Relaxed structures: Im-3m Nb(110) on P-62m CaAgAs(10-10)

8 cells of Nb(110) on 2 of CaAgAs(10-10), with [3-31] along [1-210]; the film is strained by +2.1% and −2.3% in the plane and +0.3% along its normal. The learned potential PET-MAD placed the film on the substrate, for up to three pairs of terminations. DFT then relaxed up to 6 Å on each side of the interface, with the rest of the substrate held and the rest of the film rigid, and the same atoms of each slab alone.

The interface (Ag24As24Ca24Nb40), relaxed in r2SCAN+rVV10:
112
Lattice="0 7.1804 0 -8.5283 0 0 0 0 48" pbc="T T F"
As -4.264 0.005 6.806
As 0.001 0.005 6.806
Ca -4.265 2.899 6.894
Ca -0.001 2.899 6.894
Ag -6.397 5.588 7.062
Ag -2.132 5.588 7.062
Ag -6.401 0.902 8.355
Ag -2.137 0.902 8.355
As -6.396 3.571 8.807
As -2.132 3.571 8.807
Ca -4.265 5.732 9.407
Ca -0.001 5.732 9.407
Ca -4.265 2.072 10.45
Ca -0.001 2.072 10.45
As -6.397 7.178 10.972
As -2.133 7.178 10.972
Ag -6.396 4.486 11.459
Ag -2.132 4.486 11.459
Ag -6.396 1.798 13.011
Ag -2.132 1.798 13.011
As -4.264 3.59 13.011
As 0 3.59 13.011
Ca -4.264 6.562 13.011
Ca 0 6.562 13.011
Ag -6.396 4.486 14.563
Ag -2.132 4.486 14.563
As -6.396 0 15.084
As -2.132 0 15.084
Ca -4.264 2.104 15.584
Ca 0 2.104 15.584
Ca -4.264 5.695 16.656
Ca 0 5.695 16.656
As -6.396 3.59 17.157
As -2.132 3.59 17.157
Ag -6.396 0.896 17.678
Ag -2.132 0.896 17.678
As -4.264 0 19.23
As 0 0 19.23
Ca -4.264 2.971 19.23
Ca 0 2.971 19.23
Ag -6.396 5.388 19.23
Ag -2.132 5.388 19.23
Ag -6.396 0.896 20.781
Ag -2.132 0.896 20.781
As -6.396 3.59 21.302
As -2.132 3.59 21.302
Ca -4.264 5.695 21.803
Ca 0 5.695 21.803
Ca -4.264 2.104 22.875
Ca 0 2.104 22.875
As -6.396 0 23.375
As -2.132 0 23.375
Ag -6.396 4.486 23.896
Ag -2.132 4.486 23.896
Ag -6.394 1.834 25.438
Ag -2.134 1.823 25.435
Ca -8.52 6.558 25.415
Ca -4.27 6.552 25.414
As -4.26 3.586 25.507
As -0.005 3.565 25.485
Ag -6.435 4.433 27
Ag -2.098 4.433 27.015
As -6.388 0.007 27.395
As -2.131 7.122 27.362
Ca -4.189 2.085 28.123
Ca -0.064 2.056 28.217
Ca -4.331 5.559 29.012
Ca -8.474 5.751 29.028
As -6.574 3.605 29.812
As -2.033 3.688 29.843
Ag -2.29 0.39 29.871
Ag -6.091 0.66 29.883
Nb -8.518 3.808 31.823
Nb -6.37 5.605 31.928
Nb -2.143 2.053 32.022
Nb -5.247 2.859 31.971
Nb -3.179 4.803 32.034
Nb -4.247 0.219 32.063
Nb -7.57 1.171 32.09
Nb -0.995 6.461 32.117
Nb -5.864 0.702 34.339
Nb -0.529 1.598 34.347
Nb -3.725 2.481 34.35
Nb -6.905 3.379 34.326
Nb -1.592 4.271 34.345
Nb -4.792 5.179 34.326
Nb -7.956 6.051 34.324
Nb -2.644 6.96 34.368
Nb -4.247 0.243 36.656
Nb -7.445 1.141 36.656
Nb -2.115 2.038 36.656
Nb -5.313 2.936 36.656
Nb -8.511 3.834 36.656
Nb -3.181 4.731 36.656
Nb -6.379 5.629 36.656
Nb -1.049 6.526 36.656
Nb -5.847 0.694 39.006
Nb -0.516 1.592 39.006
Nb -3.715 2.49 39.006
Nb -6.913 3.387 39.006
Nb -1.582 4.285 39.006
Nb -4.78 5.182 39.006
Nb -7.979 6.08 39.006
Nb -2.648 6.977 39.006
Nb -4.25 0.248 41.237
Nb -7.449 1.145 41.237
Nb -2.118 2.043 41.237
Nb -5.316 2.941 41.237
Nb -8.514 3.838 41.237
Nb -3.184 4.736 41.237
Nb -6.382 5.633 41.237
Nb -1.052 6.531 41.237

The strained slab of Im-3m Nb(110) alone (Nb40), relaxed in r2SCAN+rVV10:
40
Lattice="0 7.1804 0 -8.5283 0 0 0 0 22.4" pbc="T T F"
Nb -4.246 0.217 6.598
Nb -7.443 1.115 6.6
Nb -2.113 2.014 6.601
Nb -5.312 2.91 6.601
Nb -8.51 3.807 6.6
Nb -3.179 4.705 6.602
Nb -6.378 5.601 6.601
Nb -1.048 6.5 6.6
Nb -5.838 0.665 8.859
Nb -0.508 1.562 8.859
Nb -3.706 2.46 8.86
Nb -6.904 3.357 8.86
Nb -1.574 4.255 8.86
Nb -4.772 5.152 8.86
Nb -7.97 6.05 8.859
Nb -2.64 6.948 8.859
Nb -4.234 0.214 11.2
Nb -7.432 1.111 11.2
Nb -2.102 2.009 11.2
Nb -5.3 2.906 11.2
Nb -8.498 3.804 11.2
Nb -3.168 4.701 11.2
Nb -6.366 5.599 11.2
Nb -1.036 6.497 11.2
Nb -5.833 0.665 13.551
Nb -0.503 1.562 13.551
Nb -3.701 2.46 13.551
Nb -6.899 3.357 13.551
Nb -1.569 4.255 13.551
Nb -4.767 5.152 13.551
Nb -7.965 6.05 13.551
Nb -2.635 6.948 13.551
Nb -4.237 0.218 15.781
Nb -7.435 1.116 15.781
Nb -2.105 2.013 15.781
Nb -5.303 2.911 15.781
Nb -8.501 3.808 15.781
Nb -3.171 4.706 15.781
Nb -6.369 5.604 15.781
Nb -1.039 6.501 15.781

The interface (Ag24As24Ca24Nb40), relaxed in r2SCAN+rVV10:
112
Lattice="0 7.1804 0 -8.5283 0 0 0 0 48" pbc="T T F"
Ag -6.4 1.228 6.686
Ag -2.136 1.228 6.686
As -6.394 3.754 6.915
As -2.13 3.754 6.915
Ca -8.526 5.638 7.282
Ca -4.262 5.638 7.282
Ca -4.267 2.271 8.512
Ca -0.003 2.271 8.512
As -6.397 7.157 8.957
As -2.133 7.157 8.957
Ag -6.4 4.495 9.51
Ag -2.136 4.495 9.51
Ag -6.395 1.818 11.036
Ag -2.131 1.818 11.036
Ca -4.265 6.577 11.015
Ca -0.001 6.577 11.015
As -4.265 3.613 11.091
As -0.001 3.613 11.091
Ag -6.396 4.486 12.565
Ag -2.132 4.486 12.565
As -6.396 0 13.086
As -2.132 0 13.086
Ca -4.264 2.104 13.587
Ca 0 2.104 13.587
Ca -4.264 5.695 14.659
Ca 0 5.695 14.659
As -6.396 3.59 15.159
As -2.132 3.59 15.159
Ag -6.396 0.896 15.68
Ag -2.132 0.896 15.68
As -4.264 0 17.232
As 0 0 17.232
Ca -4.264 2.971 17.232
Ca 0 2.971 17.232
Ag -6.396 5.388 17.232
Ag -2.132 5.388 17.232
Ag -6.396 0.896 18.784
Ag -2.132 0.896 18.784
As -6.396 3.59 19.305
As -2.132 3.59 19.305
Ca -4.264 5.695 19.805
Ca 0 5.695 19.805
Ca -4.264 2.104 20.877
Ca 0 2.104 20.877
As -6.396 0 21.378
As -2.132 0 21.378
Ag -6.396 4.486 21.899
Ag -2.132 4.486 21.899
Ag -6.396 1.798 23.45
Ag -2.132 1.798 23.45
As -4.264 3.59 23.45
As 0 3.59 23.45
Ca -4.264 6.562 23.45
Ca 0 6.562 23.45
Ag -6.396 4.486 25.002
Ag -2.132 4.486 25.002
As -6.393 7.164 25.536
As -2.138 7.164 25.544
Ca -4.27 2.085 25.984
Ca -0.006 2.078 25.981
Ca -0.003 5.695 27.113
Ca -4.279 5.71 27.164
As -6.412 3.54 27.544
As -2.151 3.557 27.533
Ag -6.397 0.785 28.201
Ag -2.185 0.765 28.237
Ca -0.07 2.884 29.443
Ca -4.271 2.942 29.466
Ag -6.523 5.122 29.735
Ag -2.038 5.263 29.7
As -8.434 7.122 29.809
As -4.341 7.078 29.921
Nb -6.354 0.003 31.939
Nb -8.48 5.339 32.007
Nb -1.042 0.893 32.053
Nb -4.147 1.716 32.225
Nb -7.32 2.674 32.234
Nb -2.073 3.518 32.177
Nb -5.202 4.474 32.195
Nb -3.122 6.163 32.188
Nb -7.92 0.383 34.368
Nb -2.576 1.279 34.449
Nb -5.787 2.192 34.42
Nb -0.443 3.075 34.422
Nb -6.859 4.909 34.386
Nb -1.505 5.778 34.436
Nb -4.74 6.685 34.443
Nb -3.641 3.989 34.467
Nb -0.987 0.841 36.747
Nb -4.186 1.738 36.747
Nb -7.384 2.636 36.747
Nb -2.053 3.534 36.747
Nb -5.252 4.431 36.747
Nb -8.45 5.329 36.747
Nb -3.119 6.226 36.747
Nb -6.318 7.124 36.747
Nb -7.917 0.394 39.098
Nb -2.587 1.292 39.098
Nb -5.785 2.189 39.098
Nb -0.455 3.087 39.098
Nb -3.653 3.985 39.098
Nb -6.851 4.882 39.098
Nb -1.521 5.78 39.098
Nb -4.719 6.677 39.098
Nb -0.991 0.846 41.328
Nb -4.189 1.743 41.328
Nb -7.387 2.641 41.328
Nb -2.057 3.538 41.328
Nb -5.255 4.436 41.328
Nb -8.453 5.333 41.328
Nb -3.123 6.231 41.328
Nb -6.321 7.128 41.328

The interface (Ag24As24Ca24Nb40), relaxed in r2SCAN+rVV10:
112
Lattice="0 7.1804 0 -8.5283 0 0 0 0 50.4" pbc="T T F"
Ca -4.266 1.94 7.698
Ca -0.002 1.94 7.698
As -6.398 0.12 8.087
As -2.134 0.12 8.087
Ag -6.4 4.766 8.827
Ag -2.136 4.766 8.827
As -4.266 3.612 10.116
As -0.002 3.612 10.116
Ca -4.266 6.623 10.121
Ca -0.002 6.623 10.121
Ag -6.397 1.835 10.194
Ag -2.133 1.835 10.194
Ag -6.396 4.492 11.736
Ag -2.132 4.492 11.736
As -6.398 0.01 12.257
As -2.133 0.01 12.257
Ca -4.264 2.104 12.724
Ca 0 2.104 12.724
Ca -4.264 5.695 13.796
Ca 0 5.695 13.796
As -6.396 3.59 14.296
As -2.132 3.59 14.296
Ag -6.396 0.896 14.818
Ag -2.132 0.896 14.818
As -4.264 0 16.369
As 0 0 16.369
Ca -4.264 2.971 16.369
Ca 0 2.971 16.369
Ag -6.396 5.388 16.369
Ag -2.132 5.388 16.369
Ag -6.396 0.896 17.921
Ag -2.132 0.896 17.921
As -6.396 3.59 18.442
As -2.132 3.59 18.442
Ca -4.264 5.695 18.943
Ca 0 5.695 18.943
Ca -4.264 2.104 20.014
Ca 0 2.104 20.014
As -6.396 0 20.515
As -2.132 0 20.515
Ag -6.396 4.486 21.036
Ag -2.132 4.486 21.036
Ag -6.396 1.798 22.588
Ag -2.132 1.798 22.588
As -4.264 3.59 22.588
As 0 3.59 22.588
Ca -4.264 6.562 22.588
Ca 0 6.562 22.588
Ag -6.396 4.486 24.139
Ag -2.132 4.486 24.139
As -6.396 0 24.66
As -2.132 0 24.66
Ca -4.264 2.104 25.161
Ca 0 2.104 25.161
Ca -8.479 5.691 26.212
Ca -4.28 5.652 26.172
As -2.139 3.556 26.756
As -6.397 3.599 26.852
Ag -6.464 0.942 27.207
Ag -2.1 0.93 27.187
As -4.301 0.173 28.468
Ag -2.049 5.522 28.466
As -0.015 0.073 28.767
Ca -0.04 2.936 28.812
Ag -6.223 5.503 28.79
Ca -4.221 2.96 29.172
Ca -3.568 6.329 30.881
Ag -6.445 0.695 31
Ca -8.355 5.503 30.998
Ag -0.999 1.054 31.227
As -2.088 3.648 31.314
As -5.761 4.304 31.484
Nb -6.059 2.17 33.395
Nb -3.897 3.949 33.38
Nb -2.887 1.301 33.458
Nb -0.644 3.056 33.499
Nb -1.775 5.8 33.521
Nb -5.057 6.639 33.477
Nb -8.136 0.376 33.612
Nb -7.173 4.831 33.696
Nb -1.272 0.853 35.833
Nb -4.457 1.745 35.773
Nb -2.319 3.486 35.805
Nb -5.503 4.403 35.828
Nb -3.37 6.202 35.763
Nb -6.548 7.106 35.834
Nb -7.636 2.583 35.851
Nb -0.233 5.342 35.878
Nb -8.174 0.377 38.136
Nb -2.844 1.274 38.136
Nb -6.042 2.172 38.136
Nb -0.711 3.069 38.136
Nb -3.91 3.967 38.136
Nb -7.108 4.864 38.136
Nb -1.778 5.762 38.136
Nb -4.976 6.659 38.136
Nb -1.245 0.828 40.487
Nb -4.443 1.725 40.487
Nb -7.641 2.623 40.487
Nb -2.311 3.52 40.487
Nb -5.509 4.418 40.487
Nb -0.179 5.315 40.487
Nb -3.377 6.213 40.487
Nb -6.575 7.111 40.487
Nb -8.177 0.381 42.717
Nb -2.847 1.279 42.717
Nb -6.045 2.176 42.717
Nb -0.715 3.074 42.717
Nb -3.913 3.971 42.717
Nb -7.111 4.869 42.717
Nb -1.781 5.766 42.717
Nb -4.979 6.664 42.717
